Relaxed structures: Ag2MnPbTe4

In Ag2MnPbTe4, every Te atom was replaced by S or Se. Each began in the structure of Ag2MnPbTe4, and the atoms and the lattice relaxed within its symmetry.

Ag2MnPbTe4 (I-42m), spin-polarized, relaxed in WC (SIESTA):
{"group": "I-42m", "cell": {"a": 6.401, "c": 12.773}, "sites": [["Ag", "4d", 0, 0.5, 0.25], ["Mn", "2a", 0, 0, 0], ["Pb", "2b", 0, 0, 0.5], ["Te", "8i", 0.2217, 0.2217, 0.1296]]}

Ag2MnPbS4 (I-42m), spin-polarized, relaxed in PBEsol (our DFT code):
{"group": "I-42m", "cell": {"a": 5.866, "c": 10.61}, "sites": [["Ag", "4d", 0, 0.5, 0.25], ["Mn", "2a", 0, 0, 0], ["Pb", "2b", 0, 0, 0.5], ["S", "8i", 0.2086, 0.2086, 0.1265]]}

Ag2MnPbS4 (I-42m), spin-polarized, relaxed in HSE06 (our DFT code) (doubtful):
{"group": "I-42m", "cell": {"a": 5.722, "c": 12.041}, "sites": [["Ag", "4d", 0, 0.5, 0.25], ["Mn", "2a", 0, 0, 0], ["Pb", "2b", 0, 0, 0.5], ["S", "8i", 0.2453, 0.2453, 0.1197]]}

Ag2MnPbSe4 (I-42m), spin-polarized, relaxed in PBEsol (our DFT code) (doubtful: it relaxed to a cell whose proportions differ from the given one's by over 8%):
{"group": "I-42m", "cell": {"a": 6.068, "c": 11.418}, "sites": [["Ag", "4d", 0, 0.5, 0.25], ["Mn", "2a", 0, 0, 0], ["Pb", "2b", 0, 0, 0.5], ["Se", "8i", 0.2141, 0.2141, 0.1272]]}

Ag2MnPbSe4 (I-42m), spin-polarized, relaxed in HSE06 (our DFT code):
{"group": "I-42m", "cell": {"a": 6.002, "c": 12.506}, "sites": [["Ag", "4d", 0, 0.5, 0.25], ["Mn", "2a", 0, 0, 0], ["Pb", "2b", 0, 0, 0.5], ["Se", "8i", 0.2444, 0.2444, 0.1227]]}

Ag2MnPbSe4 (I-42m), spin-polarized, relaxed in WC (SIESTA) (doubtful: it relaxed to a cell whose proportions differ from the given one's by over 8%):
{"group": "I-42m", "cell": {"a": 6.145, "c": 11.463}, "sites": [["Ag", "4d", 0, 0.5, 0.25], ["Mn", "2a", 0, 0, 0], ["Pb", "2b", 0, 0, 0.5], ["Se", "8i", 0.2155, 0.2155, 0.1275]]}
